Relaxed point defects in Al2TeC (I-42d)

Each is one defect in a periodic cell, named by the atoms that it adds and removes. Nearby atoms may have rearranged, and its site needn't be the most stable one. Unless it was free, the lattice is the bulk crystal's, which may come from another functional.

One C vacancy (Al24C11Te12, charge +2), loosely relaxed in r2SCAN:
47
Lattice="2.7269 -8.1807 -5.0203 2.7269 8.1807 -5.0203 8.1807 -2.7269 5.0203" pbc="T T T"
Te 5.404 -2.728 -7.589
Al 6.877 -0.827 -6.506
Al 4.009 0.849 -6.492
Al 4.097 -4.708 -6.263
C 5.458 -5.423 -5.014
Te 2.769 -2.684 -5.003
Te 8.099 -2.662 -5.034
Te 2.774 2.681 -5.008
Te 8.141 2.658 -4.988
C 5.441 5.434 -5.018
Al 4.733 -6.813 -3.821
Al 11.623 -4.079 -3.819
Al 10.139 -1.337 -3.839
Al 4.722 4.089 -3.766
Al 6.191 -4.097 -3.739
Al 6.275 1.414 -3.565
Al 4.602 -1.454 -3.525
C 5.507 -8.16 -2.595
Te 2.755 -5.445 -2.573
C 10.835 -2.735 -2.584
Te 8.198 -5.436 -2.518
Te 8.184 -0.05 -2.454
C 10.906 2.705 -2.514
C 5.431 2.781 -2.453
C 5.469 -2.798 -2.415
Te 2.72 0.031 -2.431
Al 9.555 -8.913 -1.274
Al 6.829 -7.431 -1.291
Al 9.541 1.994 -1.263
Al 4.074 -3.518 -1.192
Al 9.533 -3.459 -1.249
Al 1.351 -2.024 -1.246
Al 6.818 -2.018 -1.182
Al 4.096 2.021 -1.204
Al 6.832 3.498 -1.238
C 8.186 -8.164 -0.038
C 8.195 -2.745 0.034
Te 5.482 0.023 0.002
C 8.177 2.716 -0.013
Al 8.895 -6.813 1.233
Al 3.499 -1.375 1.2
Al 7.448 -4.091 1.284
Al 8.918 -1.367 1.271
Al 7.455 1.368 1.264
Te 5.447 -2.725 2.502
C 8.203 0.012 2.512
Te 8.184 -2.724 5.009

One C vacancy (Al24C11Te12, charge +1, atomic moments summing to 0.5 μB), loosely relaxed in r2SCAN:
47
Lattice="2.7269 -8.1807 -5.0203 2.7269 8.1807 -5.0203 8.1807 -2.7269 5.0203" pbc="T T T"
Te 5.416 -2.777 -7.647
Al 6.722 -0.706 -6.583
Al 4.151 0.7 -6.574
Al 4.086 -4.661 -6.26
Te 8.055 -2.594 -5.098
Te 2.836 2.587 -5.058
C 5.449 -5.378 -5.005
Te 2.841 -2.6 -4.959
Te 8.072 2.595 -4.952
C 5.444 5.417 -5.015
Al 10.14 -1.343 -3.852
Al 4.73 -6.779 -3.83
Al 11.609 -4.101 -3.838
Al 4.731 4.043 -3.778
Al 6.196 -4.045 -3.736
Al 6.153 1.256 -3.476
Al 4.753 -1.288 -3.443
C 5.485 -8.149 -2.62
Te 2.752 -5.407 -2.595
C 10.838 -2.747 -2.621
Te 8.189 -5.419 -2.497
C 10.905 2.695 -2.507
Te 8.163 5.456 -2.514
C 5.484 -2.779 -2.382
Te 8.24 -0.067 -2.421
Te 2.688 0.033 -2.384
C 5.425 2.764 -2.432
Al 9.55 -8.903 -1.284
Al 6.794 -7.427 -1.294
Al 9.552 1.958 -1.254
Al 4.092 -3.527 -1.187
Al 9.567 -3.452 -1.244
Al 1.35 -2.036 -1.236
Al 6.85 -2.033 -1.161
Al 4.075 2.047 -1.187
Al 6.814 3.495 -1.239
C 8.181 -8.15 -0.054
Te 5.479 0.012 -0.01
C 8.166 2.698 -0.029
Te 10.89 5.457 -0.011
C 8.214 -2.763 0.058
Al 8.914 -6.8 1.216
Al 3.477 -1.372 1.199
Al 7.433 -4.109 1.291
Al 8.941 -1.366 1.285
Al 7.436 1.369 1.264
C 8.201 0.024 2.512

One Te vacancy (Al24C12Te11, charge +2), relaxed in r2SCAN:
47
Lattice="2.7269 -8.1807 -5.0203 2.7269 8.1807 -5.0203 8.1807 -2.7269 5.0203" pbc="T T T"
Te 5.472 -2.607 -7.676
Al 4.085 -4.653 -6.29
Al 6.775 -0.705 -6.299
Al 4.081 0.72 -6.289
C 5.482 -5.377 -5.067
Te 8.182 -2.696 -5.1
C 5.42 -0.002 -5.009
Te 2.734 2.696 -5.006
Te 8.192 2.721 -4.973
C 5.527 5.381 -5.015
Al 6.232 -4.004 -3.809
Al 10.137 -1.357 -3.795
Al 6.187 1.341 -3.756
Al 4.73 4.043 -3.775
Al 4.916 -6.667 -3.717
Al 11.443 -4.217 -3.674
Al 4.691 -1.353 -3.737
Te 2.722 -5.575 -2.65
C 5.433 -8.174 -2.565
C 10.901 -2.72 -2.553
Te 8.173 -5.436 -2.53
C 5.466 -2.714 -2.518
Te 8.183 -0.006 -2.504
C 5.457 2.711 -2.513
C 10.916 2.72 -2.465
Te 2.603 0.008 -2.36
Te 8.297 5.438 -2.38
Al 9.423 -8.72 -1.35
Al 6.764 -7.397 -1.266
Al 4.172 -3.534 -1.273
Al 9.538 -3.452 -1.262
Al 1.51 -2.201 -1.332
Al 6.834 -1.991 -1.26
Al 4.105 2.007 -1.261
Al 6.802 3.448 -1.257
Al 9.551 1.952 -1.224
C 8.143 -8.144 -0.004
Te 10.899 -5.431 0.012
C 8.189 -2.728 0.001
Te 5.442 -0.012 -0.024
C 8.155 2.689 -0.009
Al 8.913 -6.797 1.25
Al 3.505 -1.371 1.238
Al 7.401 1.321 1.243
Al 7.483 -4.074 1.283
Al 8.908 -1.378 1.274
C 8.182 0.001 2.531

One Te vacancy (Al24C12Te11, charge +1, atomic moments summing to 0.2 μB), loosely relaxed in r2SCAN:
47
Lattice="2.7269 -8.1807 -5.0203 2.7269 8.1807 -5.0203 8.1807 -2.7269 5.0203" pbc="T T T"
Te 5.455 -2.651 -7.605
Al 4.088 -4.684 -6.292
Al 6.793 -0.719 -6.286
Al 4.089 0.734 -6.279
C 5.473 -5.413 -5.064
Te 8.184 -2.703 -5.069
C 5.432 -0.004 -5.011
Te 2.727 2.718 -5.015
C 5.495 5.414 -5.01
Al 4.824 -6.736 -3.766
Al 6.212 -4.043 -3.797
Al 4.687 -1.356 -3.752
Al 10.162 -1.352 -3.778
Al 6.194 1.35 -3.762
Al 4.725 4.071 -3.76
Al 11.537 -4.172 -3.722
C 5.426 -8.178 -2.556
Te 2.737 -5.539 -2.601
Te 8.173 -5.444 -2.53
C 5.453 -2.72 -2.525
C 10.927 -2.721 -2.546
Te 8.192 -0.004 -2.508
C 5.459 2.717 -2.515
C 10.91 2.747 -2.47
Te 2.655 0.005 -2.437
Te 8.264 5.443 -2.437
Al 9.483 -8.818 -1.28
Al 6.792 -7.419 -1.28
Al 4.117 -3.499 -1.284
Al 9.556 -3.463 -1.272
Al 1.425 -2.071 -1.251
Al 6.825 -1.992 -1.266
Al 4.1 1.992 -1.271
Al 6.812 3.454 -1.258
Al 9.548 1.976 -1.233
C 8.161 -8.148 0.007
Te 5.459 -5.453 0.003
Te 10.897 -5.443 -0.014
C 8.194 -2.73 -0.017
Te 5.44 -0.009 -0.017
C 8.161 2.696 -0.001
Al 8.915 -6.79 1.272
Al 7.468 -4.078 1.264
Al 3.49 -1.373 1.251
Al 8.919 -1.375 1.254
Al 7.412 1.33 1.264
C 8.183 -0.022 2.527

One Al vacancy (Al23C12Te12, charge -3), relaxed in r2SCAN:
47
Lattice="2.7269 -8.1807 -5.0203 2.7269 8.1807 -5.0203 8.1807 -2.7269 5.0203" pbc="T T T"
Te 5.428 -2.665 -7.585
C 8.3 -0.293 -7.262
Al 4.091 -4.687 -6.374
Al 4.149 0.757 -6.309
Al 6.847 -0.819 -6.179
C 5.528 -5.211 -5.261
C 5.447 -0.013 -4.993
Te 2.792 -8.091 -4.901
Te 8.192 -2.8 -4.856
C 10.993 -0.012 -4.942
Al 11.686 -4.028 -3.853
Al 6.07 -4.197 -3.76
Al 4.676 -1.379 -3.763
Al 10.21 -1.384 -3.758
Al 6.219 1.383 -3.793
Al 4.713 4.147 -3.773
Te 2.815 -5.485 -2.562
C 5.495 2.765 -2.569
Te 8.129 -5.527 -2.477
C 5.407 -2.751 -2.509
C 10.931 -2.74 -2.498
Te 2.706 0.025 -2.517
Te 8.19 -0.006 -2.504
C 10.911 2.732 -2.498
Al 4.02 -3.482 -1.263
Al 9.533 -3.49 -1.289
Al 6.774 -2.007 -1.263
Al 9.538 2.019 -1.253
Al 4.081 2.105 -1.325
Al 6.82 3.53 -1.276
Al 9.601 -8.951 -1.215
Al 6.865 -7.589 -1.183
Al 1.307 -1.914 -1.207
Te 5.389 0.021 -0.051
Te 5.48 -5.467 -0.045
Te 10.881 -5.449 -0.02
C 2.707 -2.68 -0.007
C 8.165 -2.742 -0.032
Te 10.891 0.007 -0.001
C 8.158 2.74 -0.02
Al 8.888 -1.358 1.222
Al 7.386 1.381 1.223
Al 7.434 -4.098 1.268
Al 3.371 -1.283 1.271
Al 8.993 -6.857 1.361
Te 5.496 -2.697 2.454
C 8.146 0.013 2.455

One Al vacancy (Al23C12Te12, charge -2, atomic moments summing to 0.5 μB), loosely relaxed in r2SCAN:
47
Lattice="2.7269 -8.1807 -5.0203 2.7269 8.1807 -5.0203 8.1807 -2.7269 5.0203" pbc="T T T"
Te 5.422 -2.68 -7.589
C 8.334 -0.334 -7.224
Al 4.091 -4.698 -6.355
Al 4.12 0.774 -6.312
Al 6.77 -0.821 -6.188
C 5.533 -5.227 -5.249
Te 8.212 -2.76 -4.954
C 5.42 -0.002 -4.998
Te 2.806 -8.122 -4.895
Al 11.674 -4.024 -3.851
Al 6.074 -4.168 -3.782
Al 4.659 -1.369 -3.76
Al 10.203 -1.367 -3.764
Al 6.209 1.37 -3.79
Al 4.711 4.12 -3.78
Te 2.804 -5.488 -2.564
C 5.491 2.747 -2.568
Te 8.135 -5.486 -2.507
C 5.414 -2.743 -2.52
C 10.912 -2.73 -2.507
Te 2.698 0.026 -2.509
Te 8.18 -0.003 -2.508
C 10.903 2.739 -2.495
Al 4.023 -3.49 -1.289
Al 9.536 -3.473 -1.275
Al 6.774 -2.004 -1.263
Al 4.076 2.095 -1.326
Al 6.819 3.496 -1.282
Al 9.623 -8.944 -1.19
Al 6.895 -7.501 -1.151
Al 1.31 -1.926 -1.205
Al 9.536 2.013 -1.25
Te 5.466 -5.465 -0.031
Te 10.878 -5.442 -0.026
C 2.714 -2.707 -0.01
C 8.161 -2.736 -0.025
Te 5.394 0.024 -0.046
Te 10.894 0.007 -0.012
C 8.155 2.735 -0.014
C 8.277 -8.179 0.074
Al 8.888 -1.358 1.232
Al 3.444 -1.343 1.245
Al 7.399 1.377 1.237
Al 7.441 -4.099 1.257
Al 8.999 -6.84 1.361
Te 5.5 -2.712 2.514
C 8.147 0.01 2.472

One interstitial C atom (Al24C13Te12, charge +2), loosely relaxed in r2SCAN:
49
Lattice="2.7269 -8.1807 -5.0203 2.7269 8.1807 -5.0203 8.1807 -2.7269 5.0203" pbc="T T T"
Te 5.383 -2.769 -7.608
Al 6.969 -0.917 -6.681
Al 3.917 0.941 -6.651
Al 4.076 -4.712 -6.256
C 5.456 0.003 -5.663
C 5.445 -5.417 -5.014
Te 2.737 -2.668 -5.029
Te 8.077 -2.652 -5.03
Te 13.622 -2.727 -5.017
Te 8.17 2.629 -4.965
Te 2.772 2.682 -5.014
C 5.454 5.422 -5.007
C 5.423 -0.033 -4.386
Al 10.104 -1.329 -3.892
Al 4.74 -6.827 -3.84
Al 11.61 -4.074 -3.821
Al 6.171 -4.102 -3.728
Al 4.729 4.089 -3.748
Al 4.492 -1.541 -3.374
Al 6.381 1.491 -3.377
C 5.575 -8.166 -2.661
Te 2.773 -5.421 -2.587
C 10.776 -2.725 -2.646
Te 8.192 -5.428 -2.528
C 10.914 2.703 -2.497
C 5.452 -2.854 -2.364
Te 8.235 -0.067 -2.431
Te 2.674 0.053 -2.408
C 5.439 2.835 -2.392
Al 9.557 -8.908 -1.277
Al 6.847 -7.436 -1.317
Al 9.518 -3.448 -1.273
Al 1.354 -2.031 -1.225
Al 6.818 -2.044 -1.183
Al 4.096 2.04 -1.194
Al 9.555 1.992 -1.239
Al 6.822 3.566 -1.175
Al 4.087 -3.583 -1.134
C 8.19 -8.154 -0.05
Te 5.499 0.019 -0.055
C 8.192 -2.758 0.034
C 8.177 2.723 -0.011
Al 8.903 -6.797 1.223
Al 3.569 -1.378 1.152
Al 7.455 -4.105 1.292
Al 8.902 -1.363 1.256
Al 7.452 1.372 1.255
Te 5.482 -2.725 2.51
C 8.196 0.014 2.504

One interstitial C atom (Al24C13Te12, charge +4), loosely relaxed in r2SCAN:
49
Lattice="2.7269 -8.1807 -5.0203 2.7269 8.1807 -5.0203 8.1807 -2.7269 5.0203" pbc="T T T"
Te 5.215 -2.966 -7.769
Al 3.974 -4.871 -6.184
Al 6.954 -0.531 -6.191
Al 4.131 0.828 -6.198
Te 2.8 -2.727 -5.061
Te 8.093 -2.74 -5.081
C 5.459 -5.462 -5.038
C 5.474 -0.032 -5.026
C 10.91 -0.012 -5.025
Te 8.209 2.69 -5.025
Te 2.732 2.643 -4.919
Al 4.832 4.006 -3.868
Al 6.148 -4.085 -3.789
Al 4.746 -1.391 -3.756
Al 6.215 1.331 -3.771
Al 4.77 -6.798 -3.742
Al 10.103 -1.258 -3.743
Al 11.901 -3.615 -3.474
C 5.51 -8.181 -2.528
Te 2.772 -5.466 -2.513
Te 8.208 -5.378 -2.532
C 5.479 -2.74 -2.504
Te 2.752 -0.031 -2.524
C 5.412 2.67 -2.539
Te 8.215 5.339 -2.49
C 10.836 -2.527 -2.396
Te 8.135 0.016 -2.435
Al 9.853 1.738 -1.471
Al 6.705 3.524 -1.361
Al 6.878 -7.427 -1.273
Al 4.135 -3.498 -1.255
Al 1.462 -2.04 -1.295
Al 4.054 1.95 -1.272
Al 9.484 -9.067 -1.174
Al 9.564 -3.45 -1.191
Al 6.817 -2.06 -1.216
C 2.772 -2.755 0.001
C 8.171 -2.779 0.022
Te 0.104 -0.038 -0.002
Te 5.427 -0.05 -0.012
C 8.084 2.686 0.039
C 9.236 2.549 0.611
Al 9.04 -6.844 1.173
Al 7.475 -4.169 1.234
Al 8.871 -1.473 1.311
Al 3.475 -1.411 1.285
Al 7.163 1.085 1.54
C 8.325 -5.484 2.431
C 8.121 -0.178 2.602

One interstitial C atom (Al24C13Te12, charge -2), loosely relaxed in r2SCAN:
49
Lattice="2.7269 -8.1807 -5.0203 2.7269 8.1807 -5.0203 8.1807 -2.7269 5.0203" pbc="T T T"
Te 5.402 -2.676 -7.53
Al 3.933 0.949 -6.599
Al 4.094 -4.691 -6.252
Al 6.726 -0.619 -6.325
C 5.39 0.587 -5.448
Te 8.126 -2.734 -5.11
C 5.462 -5.463 -5.02
C 5.452 5.424 -4.988
Te 8.198 2.651 -4.925
C 5.749 -0.445 -4.51
Al 10.049 -1.337 -3.863
Al 4.699 -6.813 -3.765
Al 11.592 -4.076 -3.799
Al 6.235 -4.124 -3.746
Al 6.159 1.32 -3.745
Al 4.712 4.045 -3.742
Al 4.734 -1.634 -3.501
Te 2.724 -5.326 -2.652
C 10.781 -2.697 -2.657
Te 2.742 -0.007 -2.556
C 5.456 -8.176 -2.533
Te 8.215 -5.446 -2.526
C 5.452 2.7 -2.493
Te 8.241 -0.011 -2.442
C 5.509 -2.935 -2.329
Al 9.54 -8.91 -1.266
Al 6.8 -7.431 -1.281
Al 9.574 -3.42 -1.264
Al 4.094 1.972 -1.25
Al 1.375 -2.016 -1.246
Al 6.851 -2.024 -1.201
Al 9.556 1.995 -1.236
Al 6.797 3.441 -1.226
Al 4.102 -3.598 -1.129
C 8.157 -8.169 -0.046
Te 10.898 -5.406 -0.017
C 8.226 -2.735 0.026
Te 5.468 -0.009 0.016
Te 10.895 0.059 -0.01
C 8.176 2.717 -0.013
Te 10.902 5.449 -0.003
Al 8.887 -6.768 1.187
Al 7.467 -4.1 1.251
Al 3.465 -1.382 1.277
Al 8.941 -1.354 1.264
Al 7.478 1.367 1.261
C 8.185 -5.449 2.508
Te 5.476 -2.74 2.494
C 8.196 0.003 2.519

One interstitial C atom (Al24C13Te12, charge +1, atomic moments summing to 0.5 μB), loosely relaxed in r2SCAN:
49
Lattice="2.7269 -8.1807 -5.0203 2.7269 8.1807 -5.0203 8.1807 -2.7269 5.0203" pbc="T T T"
Te 5.406 -2.746 -7.615
Al 6.976 -0.801 -6.672
Al 3.916 0.826 -6.624
Al 4.082 -4.674 -6.275
C 5.461 -0.002 -5.689
Te 8.079 -2.625 -5.06
C 5.447 -5.385 -5.03
Te 2.736 -2.666 -5.02
Te 13.603 -2.731 -4.997
Te 8.167 2.621 -4.978
Te 2.788 2.651 -4.98
C 5.459 5.404 -5.004
C 5.415 -0.027 -4.362
Al 4.751 -6.802 -3.856
Al 10.096 -1.328 -3.895
Al 6.16 -4.05 -3.751
Al 11.593 -4.08 -3.813
Al 4.747 4.06 -3.743
Al 4.487 -1.455 -3.378
Al 6.378 1.408 -3.386
C 5.61 -8.145 -2.707
C 10.736 -2.736 -2.663
Te 2.757 -5.448 -2.573
Te 8.186 -5.408 -2.547
C 10.914 2.691 -2.484
C 5.433 -2.821 -2.379
Te 8.28 -0.083 -2.386
C 5.466 2.803 -2.397
Te 2.617 0.045 -2.336
Al 9.56 -8.906 -1.276
Al 6.861 -7.42 -1.34
Al 9.506 -3.452 -1.274
Al 4.083 -3.588 -1.157
Al 1.34 -2.044 -1.198
Al 6.815 -2.045 -1.188
Al 9.572 1.96 -1.214
Al 4.096 2.055 -1.204
Al 6.827 3.552 -1.182
C 8.191 -8.149 -0.058
Te 5.505 0.019 -0.069
C 8.182 -2.764 0.043
C 8.182 2.715 -0.01
Al 3.571 -1.381 1.14
Al 8.916 -6.805 1.229
Al 7.45 -4.123 1.297
Al 8.907 -1.372 1.271
Al 7.447 1.371 1.251
Te 5.481 -2.728 2.514
C 8.193 0.024 2.504

One interstitial C atom (Al24C13Te12, charge -1, atomic moments summing to 0.5 μB), relaxed in r2SCAN:
49
Lattice="2.7269 -8.1807 -5.0203 2.7269 8.1807 -5.0203 8.1807 -2.7269 5.0203" pbc="T T T"
Te 5.401 -2.691 -7.538
Al 3.96 1.001 -6.615
Al 6.749 -0.683 -6.378
Al 4.095 -4.692 -6.241
C 5.392 0.505 -5.475
Te 8.133 -2.751 -5.116
C 5.464 -5.452 -5.005
Te 2.745 -2.651 -5.036
C 5.444 5.427 -4.988
Te 8.179 2.643 -4.945
C 5.749 -0.481 -4.548
Al 10.062 -1.343 -3.878
Al 4.708 -6.818 -3.772
Al 11.597 -4.071 -3.809
Al 6.236 -4.12 -3.731
Al 6.148 1.331 -3.708
Al 4.689 4.069 -3.741
Al 4.707 -1.59 -3.429
Te 2.736 -5.321 -2.655
C 10.806 -2.686 -2.641
C 5.468 -8.181 -2.543
Te 8.226 -5.441 -2.497
Te 2.726 0.011 -2.506
Te 8.208 -0.031 -2.477
C 5.426 2.713 -2.497
Te 8.196 5.43 -2.515
C 5.505 -2.927 -2.318
Al 9.549 -8.915 -1.266
Al 6.812 -7.436 -1.292
Al 9.576 -3.409 -1.262
Al 9.538 1.995 -1.259
Al 1.372 -2.019 -1.249
Al 6.845 -2.028 -1.183
Al 4.09 1.986 -1.23
Al 6.796 3.443 -1.236
Al 4.099 -3.59 -1.118
C 8.17 -8.166 -0.05
C 8.225 -2.737 0.037
Te 5.466 -0.004 0.009
Te 10.878 0.055 -0.019
C 8.174 2.713 -0.02
Al 8.897 -6.764 1.18
Al 7.458 -4.094 1.265
Al 3.477 -1.382 1.263
Al 8.934 -1.352 1.274
Al 7.476 1.369 1.263
C 8.184 -5.456 2.504
C 8.2 0.01 2.527
Te 8.182 -2.732 5.002

One interstitial Te atom (Al24C12Te13, charge -2), relaxed in r2SCAN:
49
Lattice="2.7269 -8.1807 -5.0203 2.7269 8.1807 -5.0203 8.1807 -2.7269 5.0203" pbc="T T T"
Te 5.471 2.618 -7.545
Al 3.991 -4.791 -6.288
Al 4.265 0.375 -6.312
Te 5.284 -2.458 -6.224
Al 7.053 -0.581 -6.121
Te 2.89 2.275 -5.299
C 5.417 -5.514 -5.058
C 10.894 -0.048 -5.014
Te 8.327 -2.645 -4.933
C 5.647 0.1 -4.882
Al 4.724 3.936 -4.003
Al 11.445 -4.084 -3.931
Al 6.126 -3.995 -3.936
Te 2.314 4.893 -3.93
Al 4.733 -6.836 -3.773
Al 4.838 -1.372 -3.791
Al 10.267 -1.391 -3.683
Al 6.243 1.447 -3.645
C 5.524 -8.187 -2.551
Te 8.133 -5.454 -2.562
C 10.937 -2.85 -2.521
C 5.48 -2.748 -2.514
Te 2.694 -0.06 -2.52
C 10.813 2.727 -2.523
C 5.34 2.788 -2.541
Te 8.227 0.01 -2.435
Al 9.53 -8.921 -1.287
Al 6.877 -7.437 -1.278
Al 4.1 -3.498 -1.336
Al 6.822 -2.017 -1.265
Al 4.01 1.971 -1.325
Al 9.394 2.112 -1.281
Al 6.636 3.592 -1.345
Al 9.564 -3.534 -1.24
Al 1.247 -2.074 -1.196
C 2.764 -2.774 -0.079
Te 5.419 -0.008 -0.083
C 7.889 2.783 -0.147
Te 10.866 -10.883 -0.022
Te 5.459 -5.45 -0.003
C 8.184 -2.75 -0.036
Te 10.664 -5.567 0.143
Al 7.456 -4.105 1.204
Al 3.467 -1.393 1.191
Al 8.964 -1.371 1.178
Al 7.364 1.382 1.184
Al 8.786 -6.87 1.319
Te 5.448 -2.714 2.431
C 8.126 -0.016 2.415

One interstitial Al atom (Al25C12Te12, charge +3), loosely relaxed in r2SCAN:
49
Lattice="2.7269 -8.1807 -5.0203 2.7269 8.1807 -5.0203 8.1807 -2.7269 5.0203" pbc="T T T"
C 8.21 -0.004 -7.505
Te 5.558 -2.712 -7.425
Al 4.222 0.636 -6.365
Al 4.059 -4.718 -6.116
Al 6.957 -0.646 -6.149
Te 2.834 2.719 -5.13
C 5.458 -5.477 -4.991
Te 8.214 -2.766 -4.984
Te 2.733 -2.702 -5.029
C 5.488 -0.011 -5.006
Te 8.172 2.728 -5.001
Al 6.144 -4.07 -3.764
Al 11.667 -4.005 -3.776
Al 4.714 -1.353 -3.761
Al 10.22 -1.338 -3.786
Al 6.214 1.363 -3.752
Al 4.826 4.085 -3.758
Al 4.733 -6.823 -3.715
Te 2.734 -5.455 -2.508
C 5.431 -2.712 -2.518
C 10.934 -2.705 -2.515
Te 2.703 0.036 -2.534
Te 8.206 -0.02 -2.525
C 5.483 2.71 -2.481
Te 8.078 -5.372 -2.432
Al 9.551 1.985 -1.437
Al 9.564 -8.917 -1.285
Al 9.578 -3.437 -1.27
Al 1.381 -1.993 -1.268
Al 6.823 -2.017 -1.295
Al 4.061 2.009 -1.274
Al 6.837 -7.442 -1.228
Al 4.097 -3.465 -1.248
Al 6.847 3.449 -1.231
C 8.176 -2.747 -0.052
Te 5.336 -0.081 -0.095
C 8.232 -8.173 -0.027
C 2.734 -2.723 0
Te 0.028 0.007 -0.017
C 8.242 2.59 0.108
Al 8.955 -6.812 1.23
Al 7.452 -4.104 1.21
Al 8.909 -1.447 1.205
Al 6.945 1.36 1.239
Al 3.442 -1.388 1.29
Al 9.358 1.356 1.252
C 8.218 0.122 2.376
C 8.22 -5.435 2.461
Te 5.497 -2.747 2.509

C in place of one Te atom (Al24C13Te11, charge -2), relaxed in r2SCAN:
48
Lattice="2.7269 -8.1807 -5.0203 2.7269 8.1807 -5.0203 8.1807 -2.7269 5.0203" pbc="T T T"
C 8.104 -0.01 -7.575
Te 5.454 -2.721 -7.535
Al 4.093 -4.751 -6.3
Al 6.82 -0.764 -6.266
Al 4.12 0.77 -6.297
C 5.356 -5.575 -5.025
C 5.455 0.006 -5.016
Te 2.736 2.741 -5.021
C 5.349 5.552 -5.012
Te 8.152 -2.758 -4.947
Al 4.3 -7.139 -4.048
Al 12.071 -3.779 -4.046
Al 4.694 -1.368 -3.775
Al 10.209 -1.357 -3.761
Al 6.198 1.388 -3.769
Al 6.08 -4.216 -3.742
Al 4.71 4.143 -3.734
C 11.012 -2.718 -2.579
Te 8.188 -5.488 -2.537
Te 2.709 -5.432 -2.547
C 5.411 -2.752 -2.518
Te 2.722 0.002 -2.506
Te 8.182 0.003 -2.52
C 5.459 2.739 -2.491
Te 8.197 5.452 -2.495
Al 6.86 -7.527 -1.316
Al 9.609 -3.468 -1.343
Al 3.964 -3.39 -1.267
Al 6.804 -2.006 -1.277
Al 4.065 1.968 -1.255
Al 9.557 2.032 -1.272
Al 6.859 3.471 -1.229
Al 9.853 -9.309 -0.979
Al 1.049 -1.559 -0.973
Te 5.441 -5.446 -0.059
C 8.214 -2.738 -0.058
C 10.903 -10.899 0.004
C 8.258 -8.234 -0.005
Te 10.898 -5.457 -0.024
Te 5.492 0.001 0.025
C 8.286 2.805 0.025
Al 7.43 -4.073 1.23
Al 8.942 -1.377 1.237
Al 8.899 -6.786 1.301
Al 3.453 -1.357 1.279
Al 7.553 1.399 1.307
C 8.174 -5.351 2.547
C 8.196 -0.084 2.546

C in place of one Te atom (Al24C13Te11, charge -1, atomic moments summing to 0.5 μB), loosely relaxed in r2SCAN:
48
Lattice="2.7269 -8.1807 -5.0203 2.7269 8.1807 -5.0203 8.1807 -2.7269 5.0203" pbc="T T T"
Te 5.466 -2.68 -7.575
Al 4.094 -4.727 -6.308
Al 6.817 -0.74 -6.281
Al 4.106 0.75 -6.308
C 2.731 -8.172 -5.019
C 5.379 -5.54 -5.042
Te 8.138 -2.751 -5
C 5.445 0.005 -5.021
C 5.377 5.524 -4.998
Al 4.389 -7.071 -4.067
Al 11.97 -3.838 -4.073
Al 6.096 -4.186 -3.752
Al 4.698 -1.369 -3.767
Al 10.182 -1.346 -3.775
Al 6.19 1.375 -3.766
Al 4.715 4.121 -3.738
C 5.382 -8.17 -2.579
Te 2.714 -5.473 -2.551
C 11.004 -2.723 -2.615
Te 8.191 -5.466 -2.536
C 5.416 -2.75 -2.514
Te 2.703 -0.001 -2.462
Te 8.188 0.004 -2.522
C 5.458 2.733 -2.495
Te 8.223 5.438 -2.453
Al 6.849 -7.489 -1.32
Al 9.605 -3.465 -1.349
Al 3.993 -3.413 -1.264
Al 6.815 -2.017 -1.274
Al 4.078 1.976 -1.254
Al 9.554 2.008 -1.263
Al 6.843 3.452 -1.228
Al 9.782 -9.205 -0.962
Al 1.113 -1.662 -0.952
C 8.238 -8.199 0.002
Te 5.438 -5.452 -0.026
Te 10.898 -5.441 -0.025
C 8.223 -2.742 -0.048
Te 5.489 -0.009 0.008
Te 10.907 -0.005 -0.006
C 8.262 2.777 0.02
Al 7.457 -4.075 1.25
Al 8.907 -6.781 1.312
Al 3.472 -1.361 1.281
Al 8.931 -1.383 1.257
Al 7.519 1.383 1.312
C 8.194 -5.358 2.581
C 8.179 -0.084 2.569

C in place of one Al atom (Al23C13Te12, charge +1), loosely relaxed in r2SCAN:
48
Lattice="2.7269 -8.1807 -5.0203 2.7269 8.1807 -5.0203 8.1807 -2.7269 5.0203" pbc="T T T"
Te 5.4 -0.049 -9.925
Te 5.409 -2.804 -7.457
Al 6.724 -0.619 -6.474
Al 4.062 0.832 -6.356
Al 4.035 -4.881 -6.05
Te 8.106 -2.662 -5.109
C 5.439 0.053 -5.114
C 5.391 5.441 -5.055
Te 2.749 -2.745 -4.976
C 10.854 0.011 -5.045
C 5.522 -5.82 -4.676
C 5.412 -6.825 -3.767
Al 11.592 -4.076 -3.791
Al 4.767 -1.363 -3.841
Al 10.111 -1.347 -3.779
Al 6.18 1.375 -3.81
Al 4.672 4.097 -3.756
Al 6.263 -4.103 -3.625
C 5.495 -7.829 -2.866
Te 2.661 -5.422 -2.655
Te 8.281 -5.395 -2.489
C 5.439 -2.711 -2.514
C 10.867 -2.703 -2.536
Te 2.749 -0.039 -2.505
Te 8.149 0.016 -2.538
C 5.432 2.717 -2.511
C 10.814 2.757 -2.523
Te 8.082 5.484 -2.51
Al 6.882 -7.272 -1.262
Al 3.983 -3.477 -1.35
Al 6.844 -2.005 -1.267
Al 4.193 1.802 -1.275
Al 9.518 -9.004 -1.182
Al 9.582 -3.408 -1.217
Al 1.25 -1.98 -1.235
Al 9.494 2.005 -1.244
Al 6.784 3.454 -1.236
Te 5.39 -5.426 -0.05
C 8.188 -2.728 0.024
Te 5.565 -0.032 0.029
Te 10.859 0.009 0.026
C 8.128 2.7 0.027
Al 3.506 -1.346 1.062
Al 8.848 -6.812 1.296
Al 7.388 -4.067 1.253
Al 8.936 -1.382 1.3
Al 7.527 1.346 1.343
C 8.19 -0.069 2.616
